Relaxed structures: P-3m1 BaMg2Sb2(0001) on F-43m GaAs(111)B

3 cells of BaMg2Sb2(0001) on 4 of GaAs(111)B, with [01-10] along [10-1]; the film is strained by −3.4% and −3.4% in the plane and +2.3% along its normal. The learned potential PET-MAD placed the film on the substrate, for up to three pairs of terminations. DFT then relaxed up to 6 Å on each side of the interface, with the rest of the substrate held and the rest of the film rigid, and the same atoms of each slab alone.

The interface (28 As, 9 Ba, 28 Ga, 18 Mg and 18 Sb atoms), relaxed in r2SCAN+rVV10:
101
Lattice="7.9899 0 0 -3.9949 6.9194 0 0 0 60.48" pbc="T T F"
Ga 3.992 2.481 7.547
Ga -2.154 5.673 7.547
Ga 2.153 5.671 7.543
As -0.003 0.291 7.631
As -1.746 3.308 7.629
As 1.741 3.31 7.628
As 0 6.915 7.691
Ga 0.002 0.004 10.112
Ga -1.991 3.454 10.112
Ga 1.993 3.455 10.109
Ga 0.003 6.918 10.186
As 1.993 1.155 10.976
As 6.001 1.155 10.977
As 0.002 4.604 10.976
As 3.996 4.611 10.966
Ga 1.998 1.153 13.413
Ga 5.992 1.153 13.413
Ga 0 4.613 13.413
Ga 3.995 4.613 13.413
As 0 2.307 14.228
As 3.995 2.307 14.228
As -1.998 5.766 14.228
As 1.998 5.766 14.228
Ga 0 2.307 16.675
Ga 3.995 2.307 16.675
Ga -1.998 5.766 16.675
Ga 1.998 5.766 16.675
As 0 0 17.49
As 3.995 0 17.49
As -1.997 3.46 17.49
As 1.997 3.46 17.49
Ga 0 0 19.937
Ga 3.995 0 19.937
Ga -1.997 3.46 19.937
Ga 1.997 3.46 19.937
As 1.998 1.153 20.752
As 5.992 1.153 20.752
As 0 4.613 20.752
As 3.995 4.613 20.752
Ga 1.998 1.153 23.198
Ga 5.992 1.153 23.198
Ga 0 4.613 23.198
Ga 3.995 4.613 23.198
As -0.004 2.325 24.018
As 3.981 2.295 24.017
As -1.998 5.766 23.998
As 2.014 5.76 24.014
Ga -2.006 5.765 26.436
Ga 4.014 2.228 26.465
Ga -0.087 2.328 26.467
Ga 2.047 5.837 26.461
As 0.053 0.065 27.329
As 1.994 3.468 27.254
As 5.899 3.481 27.332
As 0.016 6.837 27.327
Ga 1.992 3.473 29.704
Mg 0.471 0.827 29.774
Mg 5.036 3.469 29.778
Mg 0.461 6.105 29.776
Sb 3.211 1.369 31.021
Sb -0.438 3.475 31.021
Sb 3.201 5.568 31.02
Ba 5.987 1.165 33.213
Ba -2.003 5.778 33.211
Ba 1.99 3.468 33.482
Sb 0.66 1.165 35.552
Sb 4.655 3.471 35.552
Sb 0.66 5.778 35.552
Mg 3.322 1.164 36.479
Mg -0.673 3.471 36.479
Mg 3.322 5.777 36.479
Mg 0.657 1.163 38.466
Mg 4.652 3.47 38.466
Mg 0.657 5.776 38.466
Sb 3.321 1.165 39.395
Sb -0.674 3.471 39.395
Sb 3.321 5.778 39.395
Ba 5.986 1.165 41.641
Ba 1.991 3.471 41.641
Ba -2.004 5.778 41.641
Sb 0.66 1.165 43.888
Sb 4.655 3.471 43.888
Sb 0.66 5.778 43.888
Mg 3.322 1.164 44.816
Mg -0.673 3.471 44.816
Mg 3.322 5.777 44.816
Mg 0.657 1.163 46.803
Mg 4.652 3.47 46.803
Mg 0.657 5.776 46.803
Sb 3.321 1.165 47.731
Sb -0.674 3.471 47.731
Sb 3.321 5.778 47.731
Ba 5.986 1.167 49.974
Ba 1.991 3.473 49.974
Ba -2.004 5.78 49.974
Sb 0.655 1.163 52.316
Sb 4.65 3.469 52.316
Sb 0.655 5.776 52.316
Mg 3.316 1.164 52.961
Mg -0.679 3.471 52.961
Mg 3.316 5.777 52.961

The strained slab of P-3m1 BaMg2Sb2(0001) alone (9 Ba, 18 Mg and 18 Sb atoms), relaxed in r2SCAN+rVV10:
45
Lattice="7.9899 0 0 -3.9949 6.9194 0 0 0 35.84" pbc="T T F"
Mg 0.656 1.159 6.599
Mg 4.649 3.466 6.598
Mg 0.656 5.772 6.6
Sb -0.676 3.464 7.247
Sb 3.32 5.77 7.249
Sb 3.32 1.158 7.252
Ba 5.983 1.16 9.589
Ba 1.987 3.468 9.591
Ba -2.007 5.773 9.588
Sb 0.657 1.162 11.832
Sb 4.652 3.468 11.832
Sb 0.657 5.775 11.832
Mg 3.32 1.161 12.76
Mg -0.675 3.468 12.76
Mg 3.32 5.774 12.76
Mg 0.655 1.161 14.747
Mg 4.65 3.467 14.747
Mg 0.655 5.774 14.747
Sb 3.319 1.162 15.675
Sb -0.676 3.469 15.675
Sb 3.319 5.775 15.675
Ba 5.984 1.162 17.922
Ba 1.989 3.468 17.922
Ba -2.006 5.775 17.922
Sb 0.657 1.162 20.169
Sb 4.652 3.468 20.169
Sb 0.657 5.775 20.169
Mg 3.32 1.161 21.096
Mg -0.675 3.468 21.096
Mg 3.32 5.774 21.096
Mg 0.655 1.161 23.083
Mg 4.65 3.467 23.083
Mg 0.655 5.774 23.083
Sb 3.319 1.162 24.012
Sb -0.676 3.469 24.012
Sb 3.319 5.775 24.012
Ba 5.983 1.164 26.254
Ba 1.988 3.471 26.254
Ba -2.007 5.777 26.254
Sb 0.653 1.16 28.597
Sb 4.648 3.467 28.597
Sb 0.653 5.773 28.597
Mg 3.314 1.161 29.242
Mg -0.681 3.468 29.242
Mg 3.314 5.774 29.242

The interface (28 As, 9 Ba, 28 Ga, 18 Mg and 18 Sb atoms), relaxed in r2SCAN+rVV10:
101
Lattice="7.9899 0 0 -3.9949 6.9194 0 0 0 61.44" pbc="T T F"
As -2.003 5.761 6.881
Ga -2.003 3.704 8.44
Ga -3.782 6.794 8.448
Ga -0.223 6.79 8.45
As 5.984 1.148 8.968
Ga 1.994 3.463 9.323
As 1.994 1.129 9.588
As -0.03 4.619 9.588
As 4.017 4.624 9.591
Ga 5.992 1.155 11.685
Ga 1.997 1.166 12.009
Ga 0.011 4.606 12.009
Ga 3.985 4.607 12.012
As 0 2.307 12.744
As 3.995 2.307 12.744
As -1.998 5.766 12.744
As 1.998 5.766 12.744
Ga 0 2.307 15.19
Ga 3.995 2.307 15.19
Ga -1.998 5.766 15.19
Ga 1.998 5.766 15.19
As 0 0 16.005
As 3.995 0 16.005
As -1.997 3.46 16.005
As 1.997 3.46 16.005
Ga 0 0 18.452
Ga 3.995 0 18.452
Ga -1.997 3.46 18.452
Ga 1.997 3.46 18.452
As 1.998 1.153 19.267
As 5.992 1.153 19.267
As 0 4.613 19.267
As 3.995 4.613 19.267
Ga 1.998 1.153 21.714
Ga 5.992 1.153 21.714
Ga 0 4.613 21.714
Ga 3.995 4.613 21.714
As 0 2.307 22.529
As 3.995 2.307 22.529
As -1.998 5.766 22.529
As 1.998 5.766 22.529
Ga 0.016 2.301 24.98
Ga 3.99 2.311 24.983
Ga -2.019 5.758 24.981
Ga 1.995 5.797 24.981
As -0.001 0.006 25.773
As -1.976 3.45 25.811
As 1.99 3.495 25.808
As -0.027 6.909 25.812
Ga 0 0.002 28.197
Ga 3.974 0.449 28.208
Ga 2.393 3.247 28.199
Ga 5.608 3.235 28.207
As 6.053 1.095 29.244
As 4.003 4.699 29.248
As 1.906 1.142 29.253
Mg 5.362 0.141 31.719
Mg 1.42 2.241 31.717
Mg 5.205 4.609 31.715
Sb -0.008 4.626 32.231
Sb -0.003 0.01 32.715
Sb 3.989 2.319 32.783
Ba -1.289 2.389 34.809
Ba 2.594 4.642 34.823
Ba -1.302 6.879 34.826
Sb 5.332 0.029 37.111
Sb 1.337 2.336 37.111
Sb -2.658 4.642 37.111
Mg 0.004 0.029 38.038
Mg 3.999 2.335 38.038
Mg 0.004 4.642 38.038
Mg 5.329 0.028 40.025
Mg 1.334 2.335 40.025
Mg -2.661 4.641 40.025
Sb 0.003 0.03 40.953
Sb 3.998 2.336 40.953
Sb 0.003 4.643 40.953
Ba 2.668 0.029 43.2
Ba -1.327 2.336 43.2
Ba 2.668 4.642 43.2
Sb 5.332 0.029 45.447
Sb 1.337 2.336 45.447
Sb -2.658 4.642 45.447
Mg 0.004 0.029 46.374
Mg 3.999 2.335 46.374
Mg 0.004 4.642 46.374
Mg 5.329 0.028 48.362
Mg 1.334 2.335 48.362
Mg -2.661 4.641 48.362
Sb 0.003 0.03 49.29
Sb 3.998 2.336 49.29
Sb 0.003 4.643 49.29
Ba 2.667 0.032 51.532
Ba -1.328 2.338 51.532
Ba 2.667 4.644 51.532
Sb 5.327 0.028 53.875
Sb 1.332 2.334 53.875
Sb -2.663 4.641 53.875
Mg -0.002 0.029 54.52
Mg 3.993 2.335 54.52
Mg -0.002 4.642 54.52
